Relaxed structures from a DFT study of interstitial N in a stack of amorphous HfO2 between TiN(001) electrodes

They can include metastable forms and reference structures, such as a clean host or a free molecule. Learned potentials proposed many of the starting structures, and made any amorphous part.

A periodic cell (Hf53N66O106Ti65), relaxed in r2SCAN:
290
Lattice="10.79 0 0 0 10.79 0 -0.3902 -0.1193 27.2244" pbc="T T T"
N 0.337 0.306 0.043
Ti 2.415 0.708 0.026
N 4.495 1.153 0.035
Ti 6.552 1.668 0.045
N 8.642 1.984 0.049
Ti 8.177 4.06 0.042
Ti 1.633 4.916 0.034
Ti 5.713 5.708 0.002
N 7.788 6.143 0.037
N 1.165 6.93 0.014
Ti 3.257 7.329 0.023
Ti 7.333 8.129 0.041
Ti 10.708 2.308 0.066
Ti 9.866 6.544 0.065
Ti 0.773 9.028 0.083
Ti 4.88 9.875 0.05
Ti 9.09 10.768 0.091
Ti 2.834 9.439 2.044
Ti 0.34 0.325 2.144
N 2.415 0.731 2.102
Ti 4.488 1.15 2.112
N 6.56 1.575 2.111
Ti 8.639 1.986 2.132
N 10.719 2.389 2.106
Ti 2.018 2.799 2.085
N 4.071 3.226 2.068
Ti 6.135 3.634 2.069
N 8.216 4.058 2.111
Ti 10.305 4.475 2.071
N 1.587 4.872 2.092
Ti 3.639 5.3 2.071
N 5.724 5.711 2.071
Ti 7.8 6.133 2.125
N 9.879 6.54 2.125
Ti 1.169 6.938 2.121
N 3.244 7.364 2.093
Ti 5.326 7.782 2.104
N 7.386 8.207 2.093
Ti 9.46 8.605 2.066
N 0.754 9.028 2.134
N 4.898 9.863 2.099
Ti 6.962 10.303 2.056
N 9.055 10.702 2.123
N 0.342 0.322 4.245
Ti 2.415 0.727 4.22
N 4.483 1.153 4.213
Ti 6.564 1.562 4.223
N 8.639 1.98 4.229
Ti 10.71 2.397 4.202
N 1.997 2.811 4.203
Ti 4.068 3.235 4.202
N 6.143 3.641 4.194
Ti 8.222 4.052 4.211
N 10.299 4.468 4.209
Ti 1.59 4.881 4.193
N 3.653 5.297 4.2
Ti 5.72 5.711 4.197
N 7.81 6.13 4.216
Ti 9.887 6.545 4.237
N 1.167 6.958 4.213
Ti 3.235 7.379 4.211
N 5.32 7.788 4.179
Ti 7.408 8.216 4.206
N 9.471 8.621 4.222
Ti 0.753 9.04 4.223
N 2.827 9.453 4.208
Ti 4.899 9.861 4.203
N 6.981 10.282 4.191
Ti 9.059 10.695 4.231
Ti 0.347 0.336 6.342
Ti 4.467 1.177 6.325
N 6.561 1.56 6.33
Ti 8.635 1.984 6.331
Ti 1.976 2.804 6.316
N 4.064 3.226 6.316
Ti 6.146 3.632 6.303
N 8.225 4.048 6.323
Ti 10.315 4.473 6.324
Ti 3.656 5.285 6.343
N 5.734 5.713 6.286
Ti 7.819 6.122 6.322
N 9.89 6.544 6.346
Ti 1.148 6.967 6.299
N 3.243 7.379 6.299
Ti 5.343 7.79 6.252
N 7.414 8.207 6.314
N 0.757 9.046 6.348
Ti 2.81 9.475 6.348
N 4.905 9.873 6.273
Ti 6.999 10.277 6.301
N 2.407 0.75 6.354
N -0.084 2.4 6.362
N 1.58 4.889 6.355
Ti 9.495 8.623 6.36
N 9.063 10.698 6.365
N 6.145 3.633 8.342
Ti 5.727 5.752 8.344
Ti 3.241 7.38 8.283
N 5.333 7.787 8.314
Ti 4.957 9.801 8.303
Ti 6.554 1.516 8.394
N 1.969 2.839 8.408
Ti 4.076 3.282 8.4
Ti 8.211 3.985 8.391
N 10.304 4.473 8.417
Ti 9.964 6.522 8.431
N 1.18 6.981 8.401
Ti 7.405 8.26 8.386
Ti 0.756 9.017 8.43
N 6.993 10.259 8.397
N 0.334 0.344 8.486
Ti 2.368 0.787 8.512
N 4.476 1.197 8.51
N 8.593 1.965 8.512
Ti -0.086 2.458 8.534
Ti 1.537 4.896 8.507
N 3.655 5.345 8.514
N 7.815 6.12 8.459
N 9.507 8.623 8.524
N 2.845 9.416 8.519
Ti 9.046 10.708 8.475
O 4.946 9.788 10.209
O 4.115 3.362 10.443
O 8.201 4.056 10.416
O 5.742 5.767 10.376
N 2.436 0.656 10.51
O 10.434 2.306 10.475
O 9.807 6.529 10.546
O 7.59 8.195 10.459
O 0.802 9.212 10.495
O 6.545 1.21 10.573
O 1.68 5.168 10.568
Hf 7.705 6.006 10.627
O 9.095 10.66 10.612
Hf 3.774 5.347 10.735
Hf 4.409 1.411 10.847
Hf 2.997 9.412 10.839
O 3.418 7.396 11.115
Hf 0.386 0.583 11.198
Hf 8.353 2.176 11.179
Hf 9.715 8.553 11.156
Hf 6.557 9.833 11.453
Hf 0.568 5.572 12.208
O 4.321 10.6 12.215
O 5.686 8.358 12.568
O 7.277 3.027 12.674
O 7.661 6.117 12.68
O 8.292 9 12.657
O -0.147 9.904 12.741
O 9.59 1.538 12.761
O 4.097 2.117 12.775
O 4.229 5.475 12.793
O 10.483 7.401 12.755
O 1.317 1.31 12.867
O 2.471 9.141 12.901
O 10.031 4.312 13.014
O 6.957 0.252 13.066
O 1.922 4.093 13.147
Hf 3.906 7.467 13.302
O 1.833 6.594 13.571
Hf 2.991 0.469 13.652
Hf 7.785 4.444 13.829
Hf 8.96 10.668 13.783
Hf 3.965 3.752 13.892
Hf 7.197 7.747 13.872
Hf 0.517 2.854 13.97
Hf 0.808 8.515 14.095
O 5.436 7.205 14.722
Hf 6.158 0.695 14.928
O 2.53 2.246 14.859
O 6.064 4.676 14.882
O 4.461 10.296 14.873
O 7.425 9.369 15.085
O 8.108 1.208 15.163
O 2.898 7.852 15.229
O 1.815 10.176 15.155
O 5.053 2.311 15.259
O 10.012 9.612 15.273
O 8.054 6.486 15.384
O 8.811 3.889 15.452
O 0.507 4.585 15.492
O -0.022 1.613 15.556
Hf 1.94 5.969 15.626
O 3.409 4.586 15.686
O 0.207 7.13 15.869
Hf 6.082 6.112 16.346
Hf 9.688 5.486 16.449
Hf 3.655 9.36 16.459
Hf 0.464 10.684 16.6
Hf 9.037 2.287 16.678
Hf 3.504 2.562 16.661
O 6.323 -0.025 16.843
Hf 8.059 9.581 17.008
O 3.133 0.645 17.114
O 4.742 7.695 17.151
O 9.344 0.407 17.397
O 7.384 2.4 17.745
O 10.174 3.64 17.748
O 7.589 5.26 17.704
O 2.038 6.33 17.716
O 1.932 9.261 17.747
O 4.974 5.11 17.816
O 7.227 7.885 17.924
O 10.092 9.084 17.987
O 4.936 2.42 18.081
O 2.345 3.519 18.063
O 0.922 1.034 18.238
O 9.992 6.374 18.316
Hf 0.736 7.717 18.522
O 4.468 9.884 18.466
Hf 6.36 3.811 18.709
Hf 5.981 0.781 18.769
Hf 3.242 5.202 18.945
O 7.63 10.421 18.946
Hf 2.638 0.082 19.09
Hf 5.343 8.089 19.052
Hf 0.642 2.865 19.17
Hf 8.253 6.525 19.41
Hf 9.575 10.414 19.581
O 9.704 1.621 19.843
O 3.761 7.02 19.941
O 6.331 6.646 20.123
O 4.412 0.998 20.248
O 6.8 2.112 20.153
O 4.661 4.196 20.244
O 8.687 8.469 20.202
O 0.722 10.008 20.16
O 7.565 4.549 20.254
O 2.032 4.367 20.428
O 1.113 7.095 20.407
O 1.94 1.622 20.468
O 10.309 3.834 20.583
O 5.947 9.369 20.597
O 3.064 9.622 20.784
Hf 8.503 2.831 20.913
O 9.312 6.242 21.212
Hf 3.436 2.823 21.479
Hf 0.418 5.384 21.497
Hf 5.736 5.352 21.67
Hf 2.779 7.622 21.757
Hf 7.674 9.073 21.81
Hf 4.71 10.431 21.837
O 9.086 10.617 21.823
Hf 1.508 -0.029 21.87
O 3.289 0.941 22.601
O 4.978 3.482 22.701
O 4.161 6.157 22.664
O 6.647 7.24 22.655
O 8.406 2.37 22.819
O 1.709 6.222 22.832
O 4.26 8.65 22.794
O 1.702 9.093 22.937
O 2.234 3.533 22.956
O 7.081 4.77 23.009
O 6.449 10.373 22.957
O 0.543 1.221 23.063
O 10.067 4.813 23.121
Hf 8.525 6.203 23.072
O 8.982 8.208 23.106
Hf 9.435 0.977 23.589
Hf 2.962 5.222 24.284
Hf 5.186 7.545 24.291
Hf 1.732 2.374 24.644
Hf 5.945 3.588 24.58
Hf 2.344 9.265 24.948
O 5.136 5.546 24.982
O 3.091 7.246 24.99
O 8.578 10.518 24.971
O 6.13 1.611 25.067
O 10.366 2.301 25.067
O 3.625 3.298 25.094
Hf 9.855 4.311 25.088
O 1.205 4.548 25.145
O 9.269 6.392 25.059
O 6.954 8.276 25.119
Hf 9.225 8.472 25.106
O 4.557 9.543 25.12
Hf 6.41 10.443 25.05
O 2.135 0.494 25.163
O 7.87 3.9 25.234
O 0.354 8.932 25.212
N 1.62 2.636 27.067
N 5.743 3.557 27.052
N 2.447 9.294 27.123
Ti 3.691 3.092 27.182
N 9.917 4.335 27.197
N 3.256 5.177 27.164
N 4.934 7.652 27.178
N 9.054 8.518 27.208
N 6.58 10.208 27.166

A periodic cell (Hf53N66O106Ti65), relaxed in r2SCAN:
290
Lattice="10.79 0 0 0 10.79 0 -0.3902 -0.1193 27.2244" pbc="T T T"
N 0.339 0.307 0.039
Ti 2.414 0.707 0.02
N 4.496 1.155 0.034
Ti 6.554 1.674 0.041
N 8.642 1.985 0.046
Ti 8.178 4.061 0.039
Ti 1.633 4.92 0.031
Ti 5.715 5.711 0.003
N 7.789 6.146 0.036
N 1.166 6.932 0.013
Ti 3.258 7.333 0.023
Ti 7.336 8.131 0.039
Ti 10.711 2.309 0.064
Ti 9.866 6.546 0.064
Ti 0.774 9.033 0.081
Ti 4.881 9.879 0.057
Ti 9.09 10.769 0.089
Ti 2.831 9.442 2.044
Ti 0.34 0.327 2.138
N 2.416 0.732 2.103
Ti 4.488 1.151 2.113
N 6.56 1.576 2.111
Ti 8.639 1.987 2.129
N 10.719 2.391 2.103
Ti 2.018 2.798 2.079
N 4.073 3.229 2.064
Ti 6.138 3.634 2.062
N 8.217 4.061 2.108
Ti 10.307 4.477 2.068
N 1.589 4.874 2.091
Ti 3.639 5.304 2.073
N 5.725 5.714 2.071
Ti 7.801 6.135 2.125
N 9.88 6.543 2.123
Ti 1.171 6.94 2.121
N 3.245 7.367 2.095
Ti 5.328 7.786 2.106
N 7.386 8.21 2.094
Ti 9.459 8.607 2.063
N 0.755 9.03 2.132
N 4.898 9.865 2.098
Ti 6.966 10.308 2.056
N 9.056 10.703 2.123
N 0.34 0.323 4.236
Ti 2.414 0.728 4.237
N 4.486 1.153 4.213
Ti 6.564 1.563 4.229
N 8.639 1.981 4.223
Ti 10.71 2.397 4.194
N 1.998 2.814 4.196
Ti 4.07 3.237 4.193
N 6.143 3.643 4.189
Ti 8.222 4.055 4.208
N 10.3 4.47 4.204
Ti 1.593 4.883 4.193
N 3.655 5.299 4.199
Ti 5.722 5.713 4.197
N 7.811 6.132 4.212
Ti 9.887 6.55 4.233
N 1.169 6.96 4.212
Ti 3.241 7.382 4.216
N 5.321 7.794 4.189
Ti 7.405 8.218 4.215
N 9.472 8.623 4.219
Ti 0.755 9.041 4.219
N 2.832 9.454 4.211
Ti 4.9 9.865 4.183
N 6.978 10.284 4.201
Ti 9.058 10.693 4.23
Ti 0.337 0.337 6.333
N 2.406 0.751 6.335
Ti 4.477 1.167 6.322
N 6.561 1.561 6.33
Ti 8.633 1.983 6.322
N -0.084 2.401 6.35
Ti 1.977 2.813 6.308
N 4.066 3.225 6.315
Ti 6.144 3.629 6.297
N 8.225 4.049 6.313
Ti 10.318 4.474 6.316
N 1.584 4.892 6.35
Ti 3.661 5.291 6.34
N 5.734 5.717 6.287
Ti 7.818 6.122 6.315
N 9.893 6.545 6.34
Ti 1.157 6.967 6.301
N 3.247 7.382 6.311
Ti 5.336 7.807 6.268
N 7.412 8.207 6.313
N 0.763 9.047 6.344
N 4.904 9.876 6.304
Ti 6.982 10.276 6.32
Ti 9.496 8.621 6.357
Ti 2.828 9.471 6.354
N 9.055 10.696 6.36
N 6.146 3.63 8.341
Ti 5.731 5.727 8.341
Ti 3.251 7.384 8.309
N 5.339 7.791 8.335
Ti 2.359 0.794 8.407
Ti 6.558 1.55 8.393
N 1.967 2.834 8.399
Ti 4.075 3.261 8.407
Ti 8.224 3.988 8.373
N 10.309 4.47 8.406
N 7.822 6.113 8.449
Ti 9.974 6.524 8.422
N 1.183 6.983 8.402
Ti 7.411 8.238 8.368
Ti 0.756 9.028 8.415
N 7.003 10.257 8.442
Ti 9.056 10.708 8.45
N 0.326 0.346 8.47
N 4.468 1.205 8.497
N 8.601 1.966 8.488
Ti -0.095 2.449 8.51
Ti 1.541 4.885 8.496
N 3.659 5.335 8.509
N 9.514 8.621 8.512
N 2.84 9.424 8.529
Ti 4.951 9.817 8.453
N 4.93 9.963 10.324
O 2.354 0.688 10.428
O 4.078 3.311 10.435
O 8.219 4.055 10.405
O 5.753 5.739 10.372
O 7.65 8.149 10.438
O 10.425 2.291 10.467
O 9.826 6.509 10.535
O 0.784 9.278 10.495
O 6.56 1.318 10.555
O 1.691 5.148 10.552
Hf 7.715 5.989 10.617
O 9.031 10.642 10.64
Hf 3.785 5.309 10.72
Hf 4.442 1.343 10.897
Hf 2.977 9.377 10.873
O 3.418 7.384 11.039
Hf 0.341 0.585 11.222
Hf 8.352 2.208 11.203
Hf 9.755 8.509 11.166
Hf 6.736 9.857 11.253
Hf 0.606 5.536 12.205
O 3.853 10.686 12.224
O 5.67 8.428 12.533
O 7.307 3.044 12.703
O 7.648 6.133 12.663
O 10.531 7.37 12.735
O 8.34 8.963 12.65
O 1.348 1.33 12.821
O 9.618 1.521 12.756
O 4.28 2.111 12.844
O 4.233 5.466 12.769
O -0.134 9.897 12.772
O 2.42 8.954 12.913
O 6.945 0.234 12.973
O 10.04 4.303 12.998
O 1.931 4.05 13.108
Hf 3.907 7.464 13.288
O 1.843 6.515 13.617
Hf 2.905 0.526 13.819
Hf 7.77 4.487 13.844
Hf 7.136 7.783 13.809
Hf 8.949 10.642 13.773
Hf 3.983 3.76 13.891
Hf 0.494 2.869 13.97
Hf 0.813 8.45 14.115
O 5.407 7.198 14.708
Hf 6.132 0.686 14.849
O 4.452 10.258 14.844
O 2.5 2.302 14.874
O 6.045 4.672 14.879
O 7.373 9.386 15.039
O 8.078 1.191 15.136
O 1.763 10.159 15.163
O 5.039 2.295 15.304
O 2.876 7.841 15.263
O 9.931 9.603 15.312
O 8.823 3.893 15.43
O 8.035 6.48 15.354
O -0.05 1.583 15.527
O 0.511 4.57 15.492
O 3.432 4.594 15.697
Hf 1.952 5.955 15.662
O 0.192 7.114 15.85
Hf 6.095 6.134 16.336
Hf 9.681 5.493 16.444
Hf 3.68 9.341 16.466
Hf 9.018 2.283 16.647
Hf 0.417 10.655 16.621
Hf 3.515 2.583 16.684
O 6.301 -0.017 16.799
Hf 8.045 9.595 16.96
O 3.2 0.643 17.095
O 4.767 7.7 17.145
O 9.326 0.422 17.413
O 7.356 2.404 17.704
O 10.155 3.624 17.736
O 7.616 5.264 17.691
O 2.042 6.358 17.744
O 1.937 9.273 17.741
O 4.998 5.144 17.829
O 7.245 7.883 17.895
O 10.096 9.096 17.985
O 4.919 2.467 18.114
O 2.336 3.559 18.06
O 0.963 1.058 18.187
O 10.013 6.385 18.312
O 4.479 9.87 18.473
Hf 0.745 7.741 18.555
Hf 5.977 0.799 18.723
Hf 6.379 3.828 18.707
O 7.599 10.405 18.916
Hf 3.261 5.221 18.958
Hf 2.653 0.087 19.07
Hf 0.646 2.867 19.147
Hf 5.375 8.089 19.053
Hf 8.275 6.521 19.408
Hf 9.538 10.399 19.587
O 9.725 1.605 19.843
O 3.781 7.034 19.95
O 6.824 2.112 20.122
O 6.354 6.638 20.119
O 0.71 10.007 20.128
O 4.429 0.991 20.231
O 4.677 4.209 20.25
O 7.596 4.548 20.243
O 8.674 8.47 20.204
O 1.948 1.625 20.444
O 2.058 4.375 20.44
O 1.123 7.1 20.427
O 10.327 3.832 20.573
O 5.944 9.343 20.617
O 3.057 9.632 20.777
Hf 8.521 2.824 20.9
O 9.333 6.244 21.209
Hf 3.434 2.834 21.477
Hf 0.434 5.374 21.506
Hf 5.736 5.362 21.676
Hf 1.499 -0.026 21.845
Hf 2.782 7.63 21.764
Hf 7.662 9.067 21.826
Hf 4.709 10.438 21.827
O 9.078 10.613 21.817
O 3.284 0.95 22.584
O 4.972 3.493 22.704
O 4.165 6.168 22.669
O 6.648 7.242 22.66
O 8.41 2.369 22.808
O 1.714 6.229 22.841
O 4.249 8.666 22.807
O 1.693 9.105 22.927
O 2.228 3.539 22.953
O 7.085 4.772 23.005
O 6.445 10.379 22.957
O 0.544 1.219 23.053
O 10.071 4.806 23.118
Hf 8.534 6.199 23.067
O 8.989 8.204 23.104
Hf 9.438 0.98 23.585
Hf 2.964 5.227 24.29
Hf 5.184 7.551 24.298
Hf 1.732 2.377 24.64
Hf 5.944 3.592 24.584
Hf 2.346 9.27 24.938
O 5.136 5.551 24.983
O 3.092 7.251 24.992
O 8.579 10.518 24.966
O 6.13 1.614 25.064
O 10.367 2.301 25.061
O 3.623 3.3 25.092
Hf 9.856 4.311 25.09
O 1.205 4.551 25.145
O 9.271 6.391 25.055
O 6.956 8.281 25.118
Hf 9.228 8.472 25.104
O 4.559 9.547 25.127
Hf 6.411 10.447 25.052
O 2.139 0.497 25.158
O 7.871 3.9 25.231
O 0.358 8.932 25.21
N 5.743 3.56 27.047
N 1.621 2.637 27.065
N 2.448 9.296 27.118
Ti 3.691 3.09 27.183
N 9.918 4.336 27.196
N 3.256 5.181 27.163
N 4.936 7.655 27.176
N 9.055 8.52 27.206
N 6.58 10.21 27.166

A periodic cell (Hf53N66O106Ti65), relaxed in r2SCAN:
290
Lattice="10.79 0 0 0 10.79 0 -0.3902 -0.1193 27.2244" pbc="T T T"
Ti 2.417 0.708 0.029
Ti 8.178 4.074 0.048
Ti 1.631 4.93 0.049
Ti 5.711 5.721 0.02
N 1.164 6.942 0.034
Ti 3.253 7.346 0.035
Ti 7.328 8.147 0.05
N 0.336 0.319 0.056
N 4.492 1.166 0.051
Ti 6.552 1.683 0.06
N 8.642 1.997 0.063
Ti 10.708 2.324 0.077
N 7.785 6.158 0.052
Ti 9.862 6.556 0.081
Ti 0.781 9.04 0.088
Ti 4.87 9.882 0.07
Ti 9.088 10.781 0.102
N 2.418 0.746 2.118
Ti 4.49 1.165 2.132
N 6.563 1.591 2.126
Ti 8.643 2.001 2.147
N 10.722 2.405 2.122
Ti 2.02 2.811 2.099
N 4.074 3.242 2.082
Ti 6.138 3.651 2.088
N 8.219 4.075 2.126
Ti 10.308 4.492 2.087
N 1.589 4.888 2.111
Ti 3.642 5.315 2.103
N 5.727 5.729 2.09
Ti 7.804 6.152 2.141
N 9.881 6.557 2.14
Ti 1.171 6.957 2.139
N 3.247 7.382 2.11
Ti 5.33 7.802 2.126
N 7.389 8.225 2.112
Ti 9.461 8.623 2.082
N 0.758 9.045 2.144
Ti 2.837 9.459 2.064
N 4.901 9.88 2.126
Ti 6.965 10.32 2.073
N 9.057 10.718 2.138
Ti 0.344 0.339 2.157
Ti 2.424 0.747 4.245
N 4.493 1.174 4.235
Ti 6.573 1.58 4.238
N 8.647 2 4.247
Ti 10.719 2.417 4.224
N 2.006 2.831 4.223
Ti 4.077 3.255 4.221
N 6.151 3.663 4.21
Ti 8.232 4.073 4.232
N 10.307 4.489 4.23
Ti 1.596 4.901 4.215
N 3.662 5.319 4.222
Ti 5.73 5.736 4.22
N 7.818 6.151 4.237
N 1.176 6.979 4.234
Ti 3.244 7.404 4.234
N 5.329 7.812 4.213
Ti 7.414 8.24 4.234
N 9.478 8.642 4.241
Ti 0.762 9.062 4.24
N 2.838 9.475 4.233
Ti 4.909 9.884 4.231
N 6.988 10.303 4.223
N 0.35 0.343 4.263
Ti 9.895 6.567 4.255
Ti 9.063 10.714 4.256
Ti 4.484 1.202 6.345
Ti 8.649 2.008 6.35
Ti 1.991 2.832 6.342
N 4.08 3.255 6.336
Ti 6.164 3.659 6.316
N 8.239 4.07 6.348
Ti 3.673 5.314 6.347
N 5.746 5.742 6.313
Ti 7.829 6.144 6.349
Ti 1.165 6.988 6.325
N 3.258 7.406 6.323
Ti 5.354 7.827 6.296
N 7.424 8.233 6.344
N 4.92 9.902 6.336
Ti 0.368 0.366 6.371
N 2.424 0.78 6.378
N 6.574 1.585 6.351
N -0.069 2.425 6.384
Ti 10.326 4.495 6.352
N 1.596 4.914 6.382
N 9.903 6.566 6.365
Ti 9.502 8.645 6.381
N 0.77 9.071 6.357
Ti 2.838 9.499 6.396
Ti 6.994 10.299 6.353
N 9.073 10.721 6.382
N 6.169 3.663 8.35
Ti 3.269 7.38 8.309
Ti 6.555 1.567 8.431
N 1.996 2.868 8.447
Ti 4.104 3.318 8.429
Ti 8.222 3.993 8.414
Ti 5.73 5.773 8.376
Ti 9.987 6.538 8.448
N 1.199 7.004 8.43
N 5.347 7.829 8.376
Ti 7.421 8.27 8.416
Ti 0.755 9.051 8.418
Ti 4.983 9.858 8.398
N 0.367 0.375 8.52
Ti 2.431 0.838 8.513
N 4.498 1.229 8.524
N 8.615 1.991 8.516
Ti -0.067 2.478 8.533
N 10.32 4.495 8.454
Ti 1.573 4.921 8.541
N 3.673 5.376 8.545
N 7.831 6.13 8.483
N 9.526 8.65 8.543
N 2.868 9.456 8.518
N 7.005 10.284 8.492
Ti 9.054 10.746 8.476
O 4.227 3.439 10.399
O 5.757 5.797 10.394
O 4.894 10.003 10.438
O 6.56 1.343 10.53
O 10.411 2.305 10.499
O 8.151 3.994 10.526
O 7.635 8.205 10.473
O 0.817 9.25 10.488
N 2.545 0.674 10.612
O 1.735 5.186 10.635
Hf 7.729 5.975 10.636
O 9.817 6.551 10.559
O 9.033 10.735 10.613
Hf 2.934 9.36 10.682
Hf 3.81 5.386 10.886
Hf 4.439 1.53 11.005
O 3.527 7.448 11.117
Hf 9.728 8.604 11.146
Hf 0.537 0.664 11.199
Hf 8.402 2.087 11.21
Hf 6.758 9.946 11.336
Hf 0.515 5.676 12.187
O 5.846 8.586 12.628
O 4.897 0.458 12.702
O 3.73 2.557 12.713
O 7.638 6.148 12.659
O 10.511 7.517 12.733
O 8.419 9.075 12.654
O -0.045 10.078 12.682
O 7.386 0.462 12.805
O 2.678 9.396 12.804
O 1.32 1.489 12.87
O 9.55 1.813 12.899
O 6.666 3.323 12.935
O 4.326 5.571 12.892
O 9.869 4.468 12.987
O 1.919 6.816 13.368
Hf 4.071 7.699 13.381
O 1.583 4.437 13.458
Hf 3.026 0.775 13.794
Hf 7.382 7.781 13.833
Hf 9.134 0.022 13.918
Hf 4.819 3.792 13.86
Hf 7.929 4.525 13.868
Hf 1.018 8.676 13.92
Hf 0.348 2.899 14.073
Hf 6.061 0.41 14.481
O 5.644 7.2 14.706
O 4.434 9.944 14.715
O 4.768 1.926 15.024
O 7.5 9.482 14.993
O 2.121 2.1 15.105
O 10.183 9.35 15.099
O 7.825 1.202 15.157
O 6.267 4.604 15.164
Hf 2.007 5.712 15.225
O 2.965 7.782 15.195
O 1.887 10.208 15.191
O 10.427 1.234 15.335
O 8.22 6.377 15.29
O 9.002 3.694 15.351
O 3.59 4.427 15.504
O 0.59 4.355 15.71
O 0.36 6.853 16.092
Hf 6.236 6.212 16.437
Hf 9.771 5.288 16.535
Hf 3.771 9.334 16.487
Hf 8.895 2.104 16.631
Hf 3.37 2.585 16.573
Hf 0.375 10.416 16.571
O 5.982 10.575 16.707
Hf 7.707 9.586 17.042
O 4.872 7.736 17.111
O 9.217 0.174 17.321
O 3.457 0.633 17.266
O 7.229 2.298 17.625
O 2.325 6.203 17.566
O 10.045 3.447 17.742
O 7.711 5.184 17.674
O 1.946 9.204 17.689
O 5.106 5.297 17.922
O 7.265 7.736 17.863
O 0.955 0.966 18.027
O 4.849 2.652 18.007
O 2.257 3.49 18.028
O 10.185 8.945 17.973
Hf 0.849 7.443 18.19
O 10.076 6.144 18.404
Hf 5.721 0.837 18.553
O 4.405 9.705 18.601
Hf 6.403 3.81 18.687
Hf 3.283 5.105 18.911
O 7.375 10.409 18.88
Hf 2.585 -0.013 19.051
Hf 0.598 2.729 19.098
Hf 5.327 7.955 19.102
Hf 8.325 6.446 19.417
Hf 9.511 10.239 19.492
O 9.64 1.479 19.681
O 6.73 2.091 20.028
O 3.818 6.922 20.006
O 4.369 0.954 20.183
O 7.701 4.463 20.196
O 6.429 6.558 20.172
O 1.192 6.96 20.239
O 8.59 8.466 20.18
O 0.619 10.091 20.16
O 4.717 4.152 20.264
O 1.908 1.576 20.401
O 2.101 4.291 20.452
O 10.347 3.67 20.601
O 5.872 9.177 20.697
Hf 8.476 2.679 20.81
O 2.971 9.586 20.794
O 9.368 6.233 21.2
Hf 0.435 5.295 21.434
Hf 3.4 2.811 21.458
Hf 5.672 5.356 21.691
Hf 2.699 7.597 21.709
Hf 1.441 -0.026 21.848
Hf 7.613 9.062 21.843
Hf 4.652 10.385 21.793
O 9.001 10.625 21.833
O 3.25 0.93 22.557
O 4.911 3.516 22.736
O 4.123 6.188 22.686
O 6.604 7.254 22.716
O 8.358 2.373 22.762
O 1.662 6.201 22.79
O 4.11 8.685 22.881
O 1.584 9.081 22.919
O 2.2 3.515 22.966
O 7.048 4.783 23.005
Hf 8.532 6.175 23.046
O 6.369 10.363 22.961
O 0.5 1.228 23.06
O 10.063 4.794 23.113
O 8.962 8.186 23.097
Hf 9.386 0.996 23.564
Hf 2.947 5.21 24.262
Hf 5.164 7.553 24.299
Hf 1.705 2.366 24.644
Hf 5.935 3.604 24.58
Hf 2.348 9.254 24.869
O 5.116 5.555 24.998
O 3.052 7.232 25.018
O 8.558 10.521 24.959
O 6.128 1.626 25.081
O 10.351 2.314 25.075
O 3.6 3.308 25.115
Hf 9.857 4.325 25.084
O 9.258 6.397 25.05
O 6.942 8.296 25.142
Hf 9.221 8.475 25.093
Hf 6.391 10.453 25.055
O 2.131 0.487 25.158
O 7.865 3.913 25.238
O 1.198 4.563 25.16
O 0.356 8.928 25.232
O 4.547 9.546 25.163
N 1.616 2.644 27.085
N 5.739 3.571 27.068
N 2.444 9.301 27.112
Ti 3.683 3.1 27.19
N 9.915 4.35 27.206
N 3.253 5.19 27.204
N 4.931 7.663 27.2
N 9.055 8.53 27.207
N 6.575 10.224 27.179
